Relaxed structures from a DFT study of these cases:
- an O vacancy with added H near the interface of amorphous HfO2 on amorphous InGaZn4O7
- an O vacancy near the interface of amorphous HfO2 on amorphous InGaZn4O7

They can include metastable forms and reference structures, such as a clean host or a free molecule. Learned potentials proposed many of the starting structures, and made any amorphous part.

A periodic cell (Ga11HHf40In11O156Zn44, charge +1), relaxed in HSE06:
263
Lattice="11 0 0 0 11 0 0 0 26.5684" pbc="T T T"
O 4.348 8.587 0.165
O 2.93 6.458 0.646
O 10.947 7.122 0.561
In 1.455 2.516 0.843
O 9.694 9.482 0.933
O 6.693 8.912 1.036
Zn 0.121 10.803 1.05
Zn 7.317 7.066 1.156
O 6.145 5.497 1.265
O 1.849 9.97 1.403
Zn 5.9 1.76 1.489
O 1.236 4.469 1.451
Zn 2.813 8.34 1.465
O 5.129 10.97 1.561
In 7.959 10.392 1.736
O 10.839 1.575 2.022
Zn 4.404 5.992 1.972
Zn 3.276 0.055 2.174
Zn 10.152 7.866 2.216
O 7.795 1.368 2.335
O 2.595 1.859 2.477
O 5.33 3.229 2.548
Zn 5.467 9.114 2.618
O 8.848 4.077 2.699
Zn 6.87 4.344 2.693
Ga 9.273 2.322 2.79
O 8.412 7.209 2.812
O 4.165 7.761 2.894
Zn 1.447 5.146 3.205
O 3.431 5.384 3.613
Zn 0.957 1.833 3.724
O 0.09 6.477 3.672
O 7.002 9.909 3.667
In 3.708 3.195 3.752
O 10.229 9.143 3.952
O 3.959 10.534 4.016
In 9.004 5.666 4.14
Zn 5.737 0.217 4.442
O 1.697 3.514 4.438
O 9.947 1.844 4.519
Zn 8.213 8.677 4.549
O 7.043 4.857 4.612
Ga 3.573 7.002 4.634
O 2.152 8.329 4.604
Ga 0.372 7.915 4.797
Zn 10.147 10.914 4.773
O 5.001 2.063 5.046
O 1.264 0.286 5.106
Ga 2.712 10 5.191
Zn 6.367 3.342 5.523
O 8.242 7.144 5.709
O 5.019 7.374 5.714
Zn 1.024 4.665 5.919
O 10.019 4.93 5.866
Zn 9.558 3.03 6.118
Zn 6.484 6.121 6.087
O 8.872 10.356 6.13
O 2.376 6.07 6.26
O 5.982 10.833 6.423
O 0.058 7.89 6.597
Ga 1.179 1.328 6.665
O 7.759 2.389 6.74
Zn 4.664 1.317 6.798
Zn 5.331 8.951 6.803
O 0.456 2.972 6.934
O 5.354 4.496 6.905
O 3.274 9.472 6.901
Ga 7.672 0.48 6.954
In 9.436 6.53 7.346
O 2.845 1.101 7.409
Zn 10.185 9.529 7.401
Zn 3.694 5.28 7.492
Zn 1.988 7.647 7.56
O 0.088 0.276 7.71
O 7.619 5.502 8.046
O 6.326 8.331 8.417
O 5.232 2.016 8.537
In 6.557 3.662 8.468
Ga 2.653 10.436 8.487
Zn 0.625 3.862 8.738
O 10.65 5.54 8.747
O 7.697 0.245 8.761
O 9.383 8.35 8.776
O 1.44 9.069 8.843
O 2.598 4.133 8.881
O 3.491 6.893 8.861
Zn 3.297 2.342 9.24
Ga 0.23 0.888 9.453
Zn 4.635 8.336 9.546
Zn 5.742 0.494 9.603
O 4.181 10.231 9.614
In 6.729 6.444 9.662
O 2.033 0.753 9.827
O 10.685 2.558 9.828
In 7.714 9.32 9.829
O 5.338 4.877 10.035
In 10.938 8.899 10.311
Zn 8.232 1.348 10.416
In 3.306 5.496 10.429
O 10.109 10.819 10.378
O 7.351 3.124 10.459
Ga 10.229 5.904 10.469
O 8.398 6.099 10.946
O 6.062 7.952 10.937
O 4.021 2.084 11.074
O 0.509 7.078 11.086
O 6.899 10.945 11.089
Zn 5.54 3.313 11.376
O 8.927 8.825 11.521
In 3.327 10.982 11.54
Zn 8.404 4.26 11.722
O 10.383 4.542 11.712
Zn 10.767 2.626 11.787
O 1.586 9.815 11.921
O 2.321 4.58 12.03
O 3.71 6.891 12.075
Zn 2.086 7.985 12.143
O 9.062 1.573 12.242
Zn 9.436 10.593 12.234
Zn 2.686 2.641 12.472
Zn 8.259 7.371 12.597
O 4.694 9.71 12.594
Ga 5.156 7.909 12.662
Zn 0.691 5.445 12.943
Zn 6.365 10.717 12.934
O 0.958 1.883 13.055
O 5.17 3.985 13.174
O 3.681 0.922 13.469
O 6.529 6.946 13.518
Zn 3.519 5.091 13.56
O 6.466 1.572 13.72
O 8.212 4.043 13.714
O 1.396 7.153 13.733
Zn 1.042 10.911 13.705
Ga 8.194 2.181 13.769
O 10.194 9.957 13.876
O 9.473 6.686 14.014
Zn 6.464 4.993 14.148
Zn 10.766 8.117 14.3
O 7.179 9.543 14.306
O 2.953 3.229 14.435
O 0.059 4.411 14.495
Zn 4.078 10.249 14.596
Hf 4.757 2.23 14.669
O 4.559 8.208 14.735
O 2.188 9.7 14.869
O 9.156 1.445 15.115
Hf 1.074 2.756 15.156
Hf 9.4 5.201 15.322
O 3.199 5.814 15.347
Hf 2.563 7.738 15.381
Hf 8.739 10.301 15.385
O 1.055 0.832 15.535
Hf 6.543 7.785 15.569
O 7.362 5.798 15.744
O 4.787 0.678 16.014
O 5.266 3.804 15.99
O 0.648 7.816 16.143
O 8.457 8.35 16.206
H 8.232 3.804 16.336
O 10.328 9.967 16.557
O 7.602 0.416 16.664
O 10.644 2.976 16.706
O 2.117 3.344 16.872
Hf 1.362 10.33 16.87
Hf 3.53 4.743 17.013
O 5.371 6.516 17.043
O 5.865 9.052 17.03
Hf 8.869 2.062 17.175
O 9.852 5.958 17.183
O 2.909 8.781 17.168
Hf 10.145 8.076 17.439
Hf 6.62 4.729 17.486
Hf 5.841 0.016 17.65
O 1.869 0.791 18.081
Hf 4.442 7.927 18.199
O 10.07 0.968 18.318
O 7.327 2.885 18.304
O 3.002 6.233 18.331
Hf 0.813 2.414 18.403
O 4.886 4.237 18.496
O 0.395 9.382 18.61
O 7.681 5.802 18.843
O 8.828 8.641 19.002
O 4.666 9.877 18.961
O 7.362 0.165 19.118
O 9.884 3.452 19.11
O 5.062 1.48 19.183
Hf 9.64 5.416 19.221
O 2.146 3.839 19.33
O 0.272 6.87 19.317
Hf 9.274 10.636 19.63
O 5.647 7.49 19.859
Hf 4.028 3.201 20.034
Hf 1.862 5.71 20.125
Hf 7.06 1.964 20.227
Hf 7.642 7.781 20.379
Hf 1.04 8.815 20.379
O 0.67 1.945 20.456
O 2.752 7.617 20.624
O 2.38 10.313 20.585
Hf 4.341 10.976 20.557
O 8.903 1.258 20.793
O 10.88 4.827 20.851
O 8.932 6.441 20.994
O 5.69 3.294 21.099
O 10.824 10.358 21.059
O 3.311 1.644 21.179
O 3.552 4.996 21.176
Hf 10.088 2.836 21.359
O 8.314 9.595 21.363
O 6.123 0.589 21.494
O 8.078 3.461 21.494
Hf 4.674 7.454 21.681
Hf 1.559 0.733 21.829
O 4.706 9.496 21.928
O 10.928 8.007 22.084
O 6.686 8.046 22.228
O 1.428 5.98 22.338
Hf 10.213 5.919 22.528
O 5.767 5.911 22.573
Hf 6.572 4.155 22.726
Hf 6.571 10.107 22.798
O 10.812 1.215 22.891
Hf 9.889 9.946 22.91
O 1.737 3.275 22.968
O 1.553 9.763 23.032
O 10.28 3.892 23.141
Hf 2.969 4.691 23.144
O 3.574 7.288 23.366
O 8.269 0.075 23.55
O 8.325 5.585 23.511
Hf 1.528 7.738 23.462
O 4.615 3.504 23.607
O 2.365 1.01 23.791
O 8.787 8.418 23.863
Hf 7.119 7.13 24.151
O 5.769 0.563 24.27
Hf 0.523 2.473 24.452
O 7.209 3.425 24.545
O 10.954 6.779 24.492
O 6.015 8.896 24.561
Hf 4.085 1.911 24.83
Zn 9.138 4.088 24.785
O 10.765 9.744 24.807
Hf 7.676 1.408 24.93
O 2.457 5.686 24.862
Hf 1.849 10.462 25.035
O 9.495 2.097 25.13
O 5.597 6.099 25.222
O 2.166 8.435 25.265
Hf 3.891 7.154 25.473
O 2.494 2.904 25.636
O 0.012 4.108 25.668
Hf 9.844 8.152 25.695
O 3.682 0.053 25.764
O 0.808 0.929 26.044
O 8.174 7.069 25.952
Zn 5.901 4.391 26.146
Hf 5.512 10.129 26.168
O 5.418 2.518 26.264
O 7.319 0.217 26.438
Hf 1.076 5.647 26.395

A periodic cell (Ga11HHf40In11O156Zn44, charge +1), relaxed in HSE06:
263
Lattice="11 0 0 0 11 0 0 0 26.5684" pbc="T T T"
O 4.41 8.62 0.058
O 10.953 7.126 0.542
O 2.965 6.479 0.601
In 1.501 2.532 0.849
O 6.784 8.985 0.886
O 9.723 9.508 0.886
Zn 0.159 10.812 1.043
Zn 7.341 7.116 1.101
O 6.17 5.556 1.305
Zn 2.869 8.396 1.338
Zn 5.888 1.812 1.431
O 1.879 9.992 1.427
O 1.314 4.497 1.454
O 5.165 10.992 1.49
In 7.99 10.527 1.551
Zn 4.405 6.012 1.928
O 10.876 1.605 2.008
Zn 3.325 0.078 2.159
Zn 10.173 7.921 2.191
O 7.815 1.449 2.261
O 2.629 1.878 2.48
Zn 5.555 9.191 2.466
O 5.375 3.252 2.591
O 8.884 4.125 2.691
Zn 6.905 4.376 2.702
Ga 9.303 2.367 2.752
O 8.427 7.242 2.783
O 4.248 7.843 2.781
Zn 1.471 5.185 3.217
O 3.452 5.473 3.616
O 7.059 9.966 3.564
Zn 0.981 1.854 3.724
O 0.104 6.5 3.672
In 3.728 3.23 3.753
O 10.273 9.158 3.936
O 3.985 10.558 4.002
In 9.028 5.697 4.132
Zn 5.776 0.214 4.41
O 1.722 3.545 4.435
Zn 8.203 8.648 4.404
O 9.954 1.868 4.487
Ga 3.703 7.151 4.473
O 7.069 4.873 4.626
O 2.205 8.335 4.621
Zn 10.13 10.932 4.723
Ga 0.41 7.931 4.797
O 1.283 0.31 5.106
O 4.996 2.074 5.052
Ga 2.739 10.036 5.185
Zn 6.346 3.366 5.51
O 8.252 7.183 5.677
O 5.052 7.421 5.669
Zn 0.996 4.641 5.942
O 10.001 4.934 5.868
Zn 9.54 3.034 6.094
Zn 6.496 6.144 6.076
O 8.905 10.443 6.136
O 2.251 6.003 6.448
O 6.012 10.854 6.393
O 0.039 7.913 6.588
Ga 1.182 1.322 6.677
Zn 4.658 1.297 6.787
O 7.75 2.42 6.757
Zn 5.344 8.989 6.785
O 0.418 2.946 6.943
O 5.356 4.526 6.913
O 3.333 9.569 6.891
Ga 7.675 0.512 6.965
In 9.438 6.539 7.329
Zn 10.153 9.543 7.366
O 2.844 1.153 7.451
Zn 3.678 5.253 7.51
O 0.167 0.219 7.75
Zn 1.889 7.527 7.656
O 7.63 5.51 8.031
In 6.582 3.649 8.442
O 6.327 8.33 8.392
O 5.25 2.014 8.522
Ga 2.652 10.425 8.482
Zn 0.628 3.87 8.734
O 7.696 0.247 8.773
O 10.657 5.557 8.758
O 9.381 8.373 8.769
O 2.592 4.106 8.949
O 3.51 6.857 8.91
O 1.492 9.013 8.881
Zn 3.31 2.317 9.225
Ga 0.248 0.885 9.472
Zn 4.621 8.334 9.501
Zn 5.737 0.514 9.626
In 6.72 6.439 9.637
O 4.191 10.229 9.619
O 10.687 2.555 9.83
In 7.696 9.327 9.813
O 2.041 0.717 9.864
O 5.358 4.86 10.062
In 10.927 8.905 10.293
O 7.37 3.096 10.446
O 10.117 10.841 10.418
Zn 8.252 1.327 10.458
In 3.316 5.465 10.471
Ga 10.238 5.896 10.486
O 8.397 6.089 10.926
O 6.052 7.952 10.904
O 4.06 2.05 11.059
O 0.482 7.096 11.11
O 6.896 10.959 11.113
Zn 5.56 3.297 11.363
O 8.913 8.843 11.505
In 3.325 10.944 11.542
Zn 8.4 4.242 11.687
O 10.388 4.528 11.74
Zn 10.753 2.601 11.779
O 1.587 9.777 11.964
O 2.288 4.562 12.085
O 3.694 6.859 12.116
Zn 2.046 7.927 12.177
O 9.079 1.56 12.338
Zn 9.411 10.577 12.265
Zn 2.734 2.629 12.417
Zn 8.24 7.385 12.55
Ga 5.144 7.911 12.605
O 4.697 9.701 12.611
O 1 1.803 12.987
Zn 0.617 5.41 13.034
Zn 6.362 10.748 12.962
O 5.117 3.955 13.176
O 3.715 0.908 13.471
O 6.509 6.97 13.472
Zn 3.465 5.081 13.624
O 8.162 4.067 13.652
Zn 1.042 10.832 13.703
O 6.538 1.584 13.818
O 1.383 7.096 13.794
Ga 8.267 2.218 13.889
O 9.503 6.686 13.906
O 10.174 9.957 13.93
Zn 6.427 5.031 14.01
Zn 10.761 8.103 14.343
O 7.16 9.527 14.289
O 2.915 3.165 14.421
O 10.94 4.281 14.608
Zn 4.046 10.232 14.613
Hf 4.779 2.225 14.681
O 4.5 8.183 14.754
O 2.157 9.688 14.912
Hf 1.074 2.652 14.984
O 9.356 1.716 15.28
Hf 9.276 5.254 15.253
O 3.105 5.733 15.436
Hf 2.564 7.686 15.447
Hf 8.725 10.202 15.43
Hf 6.491 7.797 15.546
O 0.948 0.814 15.61
O 7.255 5.77 15.653
O 4.747 0.689 16.032
O 5.104 3.76 16.053
O 8.447 8.284 16.135
O 0.631 7.897 16.178
H 8.235 3.76 16.28
O 7.54 0.467 16.463
O 10.231 9.93 16.703
O 1.791 3.288 16.796
Hf 1.29 10.248 16.888
O 5.393 6.613 17.022
O 5.876 9.123 16.997
Hf 3.341 4.608 17.111
O 9.732 5.954 17.056
O 2.898 8.785 17.196
Hf 8.758 2.021 17.279
Hf 6.548 4.785 17.439
Hf 10.132 7.935 17.527
Hf 5.855 0.095 17.626
O 10.213 3.473 18.013
O 1.935 0.679 18.09
Hf 4.473 7.978 18.186
O 10.187 0.998 18.293
O 7.282 2.994 18.251
O 2.938 6.234 18.269
Hf 0.908 2.291 18.498
O 4.861 4.336 18.499
O 0.394 9.287 18.699
O 7.678 5.88 18.762
O 7.575 0.448 18.894
O 8.744 8.685 18.907
O 4.753 9.93 18.959
O 0.155 6.661 19.139
O 5.136 1.54 19.193
O 2.315 3.815 19.166
Hf 9.565 5.096 19.154
Hf 9.356 10.6 19.59
O 5.617 7.445 19.821
Hf 1.805 5.686 20.026
Hf 4.183 3.274 20.088
Hf 7.215 2.042 20.312
Hf 7.662 7.673 20.268
O 8.651 3.638 20.363
O 0.631 2.031 20.506
Hf 1.15 8.905 20.467
Hf 4.399 0.033 20.552
O 2.732 7.578 20.577
O 2.433 10.409 20.612
O 10.936 4.665 20.722
O 8.977 1.144 20.836
O 8.983 6.401 20.922
O 5.899 3.469 21.084
O 10.879 10.414 21.057
O 3.37 1.726 21.179
O 3.51 4.977 21.173
O 8.357 9.538 21.263
O 6.208 0.539 21.393
Hf 10.01 2.756 21.569
Hf 4.696 7.419 21.666
Hf 1.6 0.824 21.87
O 4.742 9.481 21.861
O 10.966 7.999 22.029
O 6.723 7.995 22.133
O 1.383 5.943 22.291
Hf 10.206 5.905 22.452
O 7.826 2.566 22.642
O 5.723 5.913 22.612
Hf 6.635 10.043 22.682
O 1.689 3.19 22.914
Hf 9.918 9.894 22.862
O 10.838 1.176 22.958
Hf 6.519 4.103 22.966
O 1.583 9.727 22.985
Hf 2.887 4.644 23.108
O 10.281 3.966 23.193
O 3.555 7.341 23.336
O 8.256 5.511 23.421
Hf 1.52 7.702 23.464
O 8.3 10.916 23.532
O 4.59 3.508 23.608
O 2.403 0.982 23.781
O 8.845 8.303 23.776
Hf 7.122 7.108 24.088
O 5.73 0.635 24.213
Hf 0.501 2.485 24.516
O 10.939 6.742 24.463
O 6.086 8.928 24.46
Hf 7.74 1.524 24.629
O 2.426 5.707 24.799
O 10.78 9.7 24.755
Hf 4.069 1.903 24.851
O 7.166 3.592 24.946
Zn 9.118 4.167 24.886
Hf 1.849 10.444 25
O 9.523 2.127 25.107
O 5.607 6.132 25.221
O 2.138 8.423 25.271
Hf 3.911 7.161 25.422
O 2.381 2.941 25.565
Hf 9.85 8.12 25.649
O 10.968 4.137 25.727
O 3.674 0.046 25.751
O 8.192 7.022 25.898
O 0.824 0.908 26.035
Hf 5.57 10.202 26.034
O 7.296 0.39 26.28
Zn 5.913 4.42 26.254
O 5.104 2.626 26.375
Hf 1.091 5.655 26.388

A periodic cell (Ga11Hf40In11O157Zn44), relaxed in r2SCAN:
263
Lattice="11 0 0 0 11 0 0 0 26.5684" pbc="T T T"
O 4.342 8.573 0.198
O 10.953 7.115 0.576
O 2.926 6.445 0.676
In 1.421 2.512 0.847
O 9.693 9.467 0.929
O 6.691 8.896 1.048
Zn 0.109 10.787 1.051
Zn 7.31 7.051 1.157
O 6.144 5.481 1.267
O 1.836 9.95 1.408
Zn 5.892 1.746 1.509
O 1.217 4.467 1.477
Zn 2.8 8.321 1.491
O 5.133 10.956 1.584
In 7.966 10.374 1.763
O 10.809 1.552 2.034
Zn 4.407 5.968 1.978
Zn 3.271 0.036 2.158
Zn 10.14 7.865 2.212
O 7.763 1.358 2.385
O 2.578 1.836 2.48
O 5.315 3.232 2.542
Zn 5.465 9.089 2.63
O 8.837 4.074 2.696
Zn 6.864 4.333 2.695
Ga 9.252 2.316 2.814
O 8.401 7.21 2.794
O 4.167 7.739 2.906
Zn 1.434 5.152 3.222
O 3.417 5.372 3.615
Zn 0.943 1.822 3.717
O 0.081 6.487 3.664
O 6.987 9.9 3.684
In 3.688 3.186 3.755
O 10.213 9.158 3.939
O 3.955 10.539 4.008
In 8.988 5.686 4.135
Zn 5.738 0.236 4.41
O 1.671 3.503 4.448
O 9.937 1.849 4.545
O 7.025 4.87 4.612
Ga 3.557 6.991 4.644
O 2.147 8.34 4.575
Zn 8.206 8.745 4.639
Ga 0.366 7.934 4.78
Zn 10.148 10.919 4.773
O 5.002 2.05 5.034
O 1.245 0.281 5.097
Ga 2.707 10.007 5.183
Zn 6.353 3.345 5.499
O 8.231 7.163 5.704
O 5.01 7.363 5.722
Zn 1.011 4.686 5.918
O 10.01 4.945 5.863
Zn 9.542 3.052 6.131
Zn 6.482 6.124 6.111
O 8.857 10.327 6.116
O 2.367 6.088 6.236
O 5.974 10.832 6.402
Ga 1.159 1.357 6.641
O 0.064 7.911 6.585
O 7.746 2.394 6.724
Zn 4.657 1.306 6.786
Zn 5.327 8.961 6.768
Ga 7.666 0.478 6.94
O 0.446 3.005 6.932
O 5.32 4.484 6.879
O 3.27 9.469 6.891
In 9.433 6.561 7.346
O 2.829 1.113 7.378
Zn 10.223 9.552 7.419
Zn 3.684 5.296 7.476
Zn 1.974 7.673 7.549
O 0.02 0.344 7.683
O 7.596 5.514 7.986
In 6.542 3.659 8.446
O 6.327 8.339 8.361
O 5.203 2.014 8.519
Ga 2.647 10.463 8.468
O 7.685 0.267 8.749
Zn 0.626 3.883 8.735
O 10.669 5.565 8.724
O 3.464 6.921 8.825
O 9.382 8.371 8.765
O 1.384 9.13 8.787
O 2.591 4.155 8.859
Zn 3.288 2.37 9.234
Ga 0.207 0.933 9.436
Zn 4.629 8.355 9.489
Zn 5.731 0.532 9.624
In 6.726 6.461 9.629
O 4.172 10.249 9.591
O 2.017 0.79 9.807
O 10.655 2.603 9.822
In 7.704 9.339 9.819
O 5.324 4.896 10.013
In 10.942 8.946 10.339
Zn 8.245 1.366 10.408
O 7.346 3.138 10.423
In 3.278 5.525 10.424
O 10.079 10.869 10.366
Ga 10.263 5.928 10.457
O 8.418 6.129 10.893
O 6.058 8 10.881
O 0.559 7.099 11.039
O 4.031 2.114 11.057
O 6.89 10.978 11.089
Zn 5.549 3.35 11.378
In 3.321 0.005 11.53
O 8.939 8.86 11.515
Zn 8.405 4.284 11.673
O 10.401 4.567 11.702
Zn 10.764 2.648 11.792
O 1.569 9.814 11.878
O 2.308 4.59 12.034
O 3.715 6.918 12.049
Zn 2.087 7.991 12.143
O 9.054 1.605 12.24
Zn 9.42 10.639 12.244
Zn 2.684 2.649 12.466
Zn 8.291 7.385 12.577
Ga 5.167 7.94 12.617
O 4.706 9.738 12.568
Zn 6.368 10.764 12.941
O 0.96 1.875 13.033
Zn 0.662 5.433 12.987
O 5.174 4.022 13.165
O 6.545 6.991 13.444
O 3.695 0.939 13.455
O 8.199 4.089 13.613
Zn 3.512 5.091 13.566
O 6.479 1.607 13.732
O 1.395 7.136 13.719
Zn 1.042 10.917 13.683
Ga 8.211 2.24 13.796
O 10.216 9.958 13.852
O 9.492 6.694 13.956
Zn 6.487 5.047 14.1
Zn 10.762 8.116 14.285
O 7.182 9.579 14.291
O 2.956 3.238 14.414
O 0.03 4.381 14.526
Zn 4.093 10.271 14.581
Hf 4.767 2.249 14.683
O 4.572 8.223 14.706
O 2.212 9.688 14.802
O 9.208 1.423 15.079
Hf 1.095 2.752 15.187
Hf 9.369 5.215 15.346
O 3.195 5.813 15.343
Hf 2.583 7.741 15.355
Hf 8.76 10.339 15.365
O 1.127 0.814 15.502
Hf 6.545 7.834 15.53
O 7.33 5.919 15.678
O 4.79 0.676 16.011
O 5.245 3.809 15.988
O 0.665 7.872 16.125
O 8.475 8.385 16.191
O 8.231 3.797 16.305
O 10.343 10.017 16.548
O 7.609 0.427 16.667
O 10.737 2.88 16.756
Hf 1.386 10.311 16.845
O 2.181 3.333 16.888
Hf 3.568 4.762 17.031
O 5.346 6.497 17.037
O 5.883 9.053 17.035
O 2.933 8.771 17.141
Hf 8.867 2.08 17.178
O 9.899 6.008 17.184
Hf 6.678 4.688 17.429
Hf 10.141 8.106 17.418
Hf 5.85 0.014 17.662
O 1.904 0.756 18.077
Hf 4.453 7.903 18.195
O 10.091 0.962 18.376
Hf 0.847 2.374 18.427
O 7.31 2.823 18.403
O 3.009 6.232 18.376
O 4.91 4.208 18.504
O 0.415 9.375 18.598
O 7.699 5.799 18.818
O 8.849 8.626 19.011
O 4.666 9.856 18.965
O 7.356 0.115 19.145
O 9.889 3.458 19.119
O 5.049 1.452 19.197
Hf 9.652 5.422 19.208
O 2.151 3.816 19.378
O 0.296 6.87 19.361
Hf 9.284 10.635 19.631
O 5.647 7.461 19.864
Hf 4.05 3.183 20.029
Hf 7.065 1.941 20.25
Hf 1.868 5.691 20.153
Hf 7.643 7.767 20.375
Hf 1.029 8.785 20.374
O 0.671 1.919 20.487
O 2.372 10.292 20.58
Hf 4.333 10.945 20.565
O 2.741 7.606 20.675
O 8.907 1.235 20.831
O 10.88 4.817 20.869
O 8.926 6.426 21.002
O 5.686 3.26 21.135
O 10.827 10.332 21.073
O 3.311 1.624 21.198
O 3.587 5.014 21.2
Hf 10.089 2.831 21.36
O 8.309 9.573 21.388
O 6.108 0.552 21.52
O 8.084 3.448 21.523
Hf 4.668 7.407 21.683
Hf 1.568 0.703 21.841
O 4.693 9.454 21.937
O 10.922 7.988 22.108
O 6.683 8.014 22.236
O 1.432 5.952 22.367
Hf 10.216 5.907 22.536
O 5.78 5.881 22.607
Hf 6.577 4.124 22.749
Hf 6.561 10.074 22.805
O 10.815 1.17 22.923
Hf 9.871 9.945 22.911
O 1.752 3.258 22.98
O 1.596 9.742 23.048
O 10.293 3.863 23.16
Hf 2.989 4.675 23.161
O 3.587 7.258 23.39
O 8.342 5.563 23.533
Hf 1.542 7.724 23.465
O 8.255 0.063 23.568
O 4.627 3.474 23.634
O 2.364 0.996 23.817
O 8.775 8.401 23.877
Hf 7.113 7.1 24.154
O 5.756 0.528 24.299
Hf 0.528 2.449 24.452
O 10.963 6.754 24.515
O 7.212 3.42 24.584
O 5.993 8.857 24.585
Hf 4.08 1.887 24.848
Zn 9.148 4.074 24.804
O 10.764 9.727 24.807
O 2.479 5.649 24.893
Hf 7.668 1.393 24.954
O 9.492 2.075 25.147
Hf 1.845 10.435 25.054
O 5.599 6.071 25.246
O 2.161 8.406 25.288
Hf 3.901 7.137 25.493
O 2.5 2.887 25.657
O 0.017 4.08 25.695
Hf 9.843 8.131 25.695
O 3.671 0.03 25.804
O 8.172 7.045 25.963
O 0.798 0.907 26.06
Zn 5.91 4.36 26.151
Hf 5.511 10.11 26.177
O 5.43 2.487 26.283
Hf 1.077 5.64 26.405
O 7.324 0.2 26.464
